Relaxed structures: Im-3m Li(110) on I4/mcm Nb5Si3(110)

8 cells of Li(110) on 2 of Nb5Si3(110), with [1-10] along [001]; the film is strained by +2.8% and +2.1% in the plane and −1.6% along its normal. The learned potential PET-MAD placed the film on the substrate, for up to three pairs of terminations. DFT then relaxed up to 6 Å on each side of the interface, with the rest of the substrate held and the rest of the film rigid, and the same atoms of each slab alone.

The interface (Li40Nb40Si24), relaxed in r2SCAN+rVV10:
104
Lattice="5.0515 0 0 0 14.1857 0 0 0 38.4" pbc="T T F"
Nb 0.002 2.159 7.309
Si 2.528 3.545 7.276
Nb 0 4.935 7.313
Nb 2.528 9.252 7.309
Si 0.003 10.638 7.276
Nb 2.526 12.028 7.313
Nb 2.528 1.034 8.315
Nb 2.53 6.06 8.313
Nb 0.002 8.127 8.315
Nb 0.004 13.153 8.313
Si 5.05 1.225 9.708
Nb 1.265 3.546 9.693
Nb 3.783 3.546 9.694
Si 5.046 5.867 9.707
Si 2.524 8.318 9.708
Nb 1.257 10.639 9.694
Nb 3.791 10.639 9.693
Si 2.52 12.96 9.707
Nb 2.525 1.008 11.136
Nb 2.524 6.087 11.137
Nb 5.05 8.101 11.136
Nb 5.05 13.179 11.137
Si 2.523 3.547 12.027
Si 5.049 10.64 12.027
Nb 0 2.095 12.227
Nb 0 4.998 12.227
Nb 2.526 9.187 12.227
Nb 2.526 12.091 12.227
Si 1.263 0 13.239
Si 3.789 0 13.239
Si 1.263 7.093 13.239
Si 3.789 7.093 13.239
Nb 2.526 2.095 14.251
Nb 2.526 4.998 14.251
Nb 0 9.187 14.251
Nb 0 12.091 14.251
Si 0 3.546 14.452
Si 2.526 10.639 14.452
Nb 0 1.006 15.348
Nb 0 6.085 15.341
Nb 2.526 8.101 15.341
Nb 2.526 13.18 15.348
Si 2.526 1.215 16.793
Nb 1.262 3.541 16.782
Nb 3.789 3.542 16.782
Si 2.526 5.873 16.782
Si 0 8.313 16.782
Nb 1.264 10.644 16.781
Nb 3.788 10.644 16.781
Si 0 12.971 16.792
Nb 0 6.09 18.215
Nb 2.525 8.096 18.215
Nb 0 0.988 18.259
Nb 2.526 13.197 18.259
Si 0.002 3.549 19.137
Si 2.529 10.636 19.137
Nb 2.526 2.093 19.276
Nb 2.526 4.989 19.266
Nb 0.001 9.196 19.266
Nb 0.001 12.092 19.275
Si 1.263 7.091 20.323
Si 3.788 7.094 20.323
Si 1.263 0.002 20.411
Si 3.789 14.183 20.411
Li 5.043 2.071 21.181
Li 2.515 12.114 21.182
Li 5.046 5.01 21.271
Li 2.518 9.176 21.271
Li 2.506 3.426 21.914
Li 5.023 10.763 21.913
Li 2.529 6.199 22.322
Li 0.003 7.991 22.321
Li 2.537 0.723 22.687
Li 0.011 13.465 22.689
Li 0.044 2.671 24.102
Li 2.568 11.524 24.103
Li 0.053 6.029 24.262
Li 2.579 8.166 24.262
Li 2.592 4.377 24.52
Li 0.067 9.817 24.518
Li 0.083 0.891 26.618
Li 2.608 2.664 26.618
Li 0.083 4.437 26.618
Li 2.608 6.211 26.618
Li 0.083 7.984 26.618
Li 2.608 9.757 26.618
Li 0.083 11.53 26.618
Li 2.608 13.303 26.618
Li 2.606 0.893 29.008
Li 0.08 2.666 29.008
Li 2.606 4.439 29.008
Li 0.08 6.212 29.008
Li 2.606 7.986 29.008
Li 0.08 9.759 29.008
Li 2.606 11.532 29.008
Li 0.08 13.305 29.008
Li 0.073 0.894 31.346
Li 2.599 2.667 31.346
Li 0.073 4.441 31.346
Li 2.599 6.214 31.346
Li 0.073 7.987 31.346
Li 2.599 9.76 31.346
Li 0.073 11.533 31.346
Li 2.599 13.306 31.346

The strained slab of Im-3m Li(110) alone (Li40), relaxed in r2SCAN+rVV10:
40
Lattice="5.0515 0 0 0 14.1857 0 0 0 23.04" pbc="T T F"
Li 0.081 0.895 6.795
Li 2.607 2.668 6.795
Li 0.081 4.442 6.795
Li 2.607 6.215 6.795
Li 0.081 7.988 6.795
Li 2.607 9.761 6.795
Li 0.081 11.535 6.795
Li 2.607 13.308 6.795
Li 2.615 0.893 9.132
Li 0.089 2.667 9.132
Li 2.615 4.44 9.132
Li 0.089 6.213 9.132
Li 2.615 7.986 9.132
Li 0.089 9.76 9.132
Li 2.615 11.533 9.132
Li 0.089 13.306 9.132
Li 0.093 0.891 11.517
Li 2.618 2.664 11.517
Li 0.093 4.438 11.517
Li 2.618 6.211 11.517
Li 0.093 7.984 11.517
Li 2.618 9.757 11.517
Li 0.093 11.531 11.517
Li 2.618 13.304 11.517
Li 2.616 0.893 13.906
Li 0.09 2.666 13.906
Li 2.616 4.439 13.906
Li 0.09 6.213 13.906
Li 2.616 7.986 13.906
Li 0.09 9.759 13.906
Li 2.616 11.532 13.906
Li 0.09 13.306 13.906
Li 0.083 0.894 16.245
Li 2.609 2.668 16.245
Li 0.083 4.441 16.245
Li 2.609 6.214 16.245
Li 0.083 7.987 16.245
Li 2.609 9.761 16.245
Li 0.083 11.534 16.245
Li 2.609 13.307 16.245

The interface (Li40Nb40Si24), relaxed in r2SCAN+rVV10:
104
Lattice="5.0515 0 0 0 14.1857 0 0 0 38.4" pbc="T T F"
Si 5.05 1.261 7.523
Si 5.05 5.835 7.524
Si 2.524 8.354 7.523
Si 2.524 12.928 7.524
Nb 1.278 3.547 7.562
Nb 3.773 3.546 7.565
Nb 1.248 10.639 7.565
Nb 3.804 10.64 7.562
Nb 2.526 1.031 8.799
Nb 2.526 6.068 8.796
Nb 0 8.124 8.799
Nb 0 13.161 8.796
Si 2.522 3.549 9.823
Si 5.048 10.642 9.823
Nb 5.051 2.128 10.023
Nb 5.048 4.965 10.023
Nb 2.525 9.22 10.023
Nb 2.522 12.058 10.023
Si 1.262 -0.001 10.94
Si 3.787 -0.001 10.94
Si 1.261 7.092 10.94
Si 3.788 7.092 10.94
Nb 2.527 2.075 11.995
Nb 2.524 5.02 11.996
Nb 0.002 9.168 11.995
Nb 5.05 12.113 11.996
Si 0 3.546 12.185
Si 2.526 10.639 12.185
Nb 0 1.012 13.067
Nb 0 6.081 13.067
Nb 2.526 8.105 13.067
Nb 2.526 13.174 13.067
Si 2.526 1.213 14.519
Nb 1.263 3.546 14.519
Nb 3.789 3.546 14.519
Si 2.526 5.88 14.519
Si 0 8.306 14.519
Nb 1.263 10.639 14.519
Nb 3.789 10.639 14.519
Si 0 12.973 14.519
Nb 0.016 1.008 15.973
Nb 5.036 6.085 15.973
Nb 2.51 8.1 15.973
Nb 2.542 13.178 15.973
Si 0 3.546 16.844
Si 2.526 10.639 16.844
Nb 2.542 2.109 17.094
Nb 2.51 4.984 17.094
Nb 5.036 9.202 17.094
Nb 0.017 12.077 17.094
Si 1.29 0.001 18.048
Si 1.237 7.094 18.048
Si 3.762 7.091 18.048
Si 3.816 14.184 18.048
Nb 0.03 2.086 19.03
Nb 5.023 5.007 19.03
Nb 2.497 9.179 19.03
Nb 2.556 12.099 19.029
Si 2.526 3.546 19.388
Si 0 10.639 19.388
Nb 2.574 0.903 20.114
Nb 2.479 6.19 20.114
Nb 5.004 7.996 20.114
Nb 0.049 13.283 20.114
Li 3.751 3.315 21.531
Li 1.302 3.778 21.53
Li 3.833 10.405 21.535
Li 1.23 10.87 21.527
Li 0.344 1.144 21.997
Li 4.71 5.95 21.996
Li 2.18 8.236 21.997
Li 2.869 13.041 21.995
Li 3.308 1.011 23.696
Li 1.748 6.073 23.695
Li 4.269 8.107 23.695
Li 0.779 13.165 23.691
Li 1.204 2.757 24.092
Li 3.86 4.332 24.093
Li 1.323 9.851 24.091
Li 3.717 11.427 24.095
Li 1.254 0.884 26.322
Li 3.779 2.658 26.322
Li 1.254 4.431 26.322
Li 3.779 6.204 26.322
Li 1.254 7.977 26.322
Li 3.779 9.75 26.322
Li 1.254 11.524 26.322
Li 3.779 13.297 26.322
Li 3.777 0.886 28.711
Li 1.251 2.659 28.711
Li 3.777 4.433 28.711
Li 1.251 6.206 28.711
Li 3.777 7.979 28.711
Li 1.251 9.752 28.711
Li 3.777 11.525 28.711
Li 1.251 13.299 28.711
Li 1.244 0.887 31.05
Li 3.769 2.661 31.05
Li 1.244 4.434 31.05
Li 3.769 6.207 31.05
Li 1.244 7.98 31.05
Li 3.769 9.754 31.05
Li 1.244 11.527 31.05
Li 3.769 13.3 31.05

The interface (Li40Nb40Si24), relaxed in r2SCAN+rVV10:
104
Lattice="5.0515 0 0 0 14.1857 0 0 0 38.4" pbc="T T F"
Nb 5.049 0.844 7.196
Nb 5.049 6.24 7.197
Nb 2.523 7.937 7.196
Nb 2.524 13.333 7.197
Si 0.002 3.547 7.766
Si 2.528 10.64 7.766
Nb 2.527 2.056 8.221
Nb 2.524 5.035 8.226
Nb 0.001 9.149 8.221
Nb 5.05 12.128 8.226
Si 1.263 -0.001 9.245
Si 3.789 0 9.245
Si 1.263 7.093 9.245
Si 3.789 7.092 9.245
Nb 0.003 2.115 10.138
Nb 0.001 4.98 10.14
Nb 2.529 9.208 10.138
Nb 2.527 12.073 10.14
Si 2.526 3.544 10.399
Si 0.001 10.637 10.399
Nb 2.527 1.027 11.293
Nb 2.528 6.064 11.293
Nb 0.002 8.12 11.293
Nb 0.002 13.157 11.293
Si 0 1.213 12.708
Nb 1.263 3.546 12.708
Nb 3.789 3.546 12.708
Si 0 5.88 12.708
Si 2.526 8.306 12.708
Nb 1.263 10.639 12.708
Nb 3.789 10.639 12.708
Si 2.526 12.973 12.708
Nb 2.526 1.012 14.16
Nb 2.526 6.081 14.16
Nb 0 8.105 14.16
Nb 0 13.174 14.16
Si 2.526 3.543 15.025
Si 0 10.639 15.025
Nb 2.527 9.177 15.249
Nb 2.526 12.101 15.247
Nb 0.001 2.09 15.254
Nb 0 5.006 15.252
Si 1.263 0.003 16.271
Si 3.788 0.003 16.271
Si 1.265 7.091 16.277
Si 3.792 7.092 16.277
Nb 2.524 2.116 17.221
Nb 2.527 4.974 17.208
Nb 0.006 9.208 17.214
Nb 0.001 12.073 17.209
Si 5.041 3.549 17.489
Si 2.529 10.643 17.465
Nb 0 1.044 18.366
Nb 0.005 6.047 18.384
Nb 2.535 8.138 18.371
Nb 2.525 13.151 18.365
Si 2.526 1.212 19.725
Si 2.52 5.877 19.679
Si 0.012 8.305 19.71
Si 5.049 12.98 19.698
Nb 1.249 3.53 19.784
Nb 3.781 3.546 19.808
Nb 1.269 10.645 19.761
Nb 3.784 10.644 19.764
Li 0.036 1 21.211
Li 2.547 13.253 21.229
Li 4.742 6.138 21.285
Li 2.435 8.023 21.271
Li 2.215 5.073 22.079
Li 5.046 9.14 22.165
Li 0.029 12.235 22.165
Li 2.574 1.987 22.43
Li 2.546 10.682 22.562
Li 0.014 3.585 23.154
Li 0.195 0.316 24.204
Li 0.505 7.094 24.203
Li 2.721 12.859 24.298
Li 2.913 8.695 24.366
Li 3.126 5.532 24.501
Li 0.242 10.751 24.522
Li 2.932 0.159 26.695
Li 0.406 1.932 26.695
Li 2.932 3.705 26.695
Li 0.406 5.478 26.695
Li 2.932 7.251 26.695
Li 0.406 9.025 26.695
Li 2.932 10.798 26.695
Li 0.406 12.571 26.695
Li 0.404 0.16 29.084
Li 2.93 1.933 29.084
Li 0.404 3.707 29.084
Li 2.93 5.48 29.084
Li 0.404 7.253 29.084
Li 2.93 9.026 29.084
Li 0.404 10.8 29.084
Li 2.93 12.573 29.084
Li 2.922 0.162 31.423
Li 0.396 1.935 31.423
Li 2.922 3.708 31.423
Li 0.396 5.481 31.423
Li 2.922 7.255 31.423
Li 0.396 9.028 31.423
Li 2.922 10.801 31.423
Li 0.396 12.574 31.423
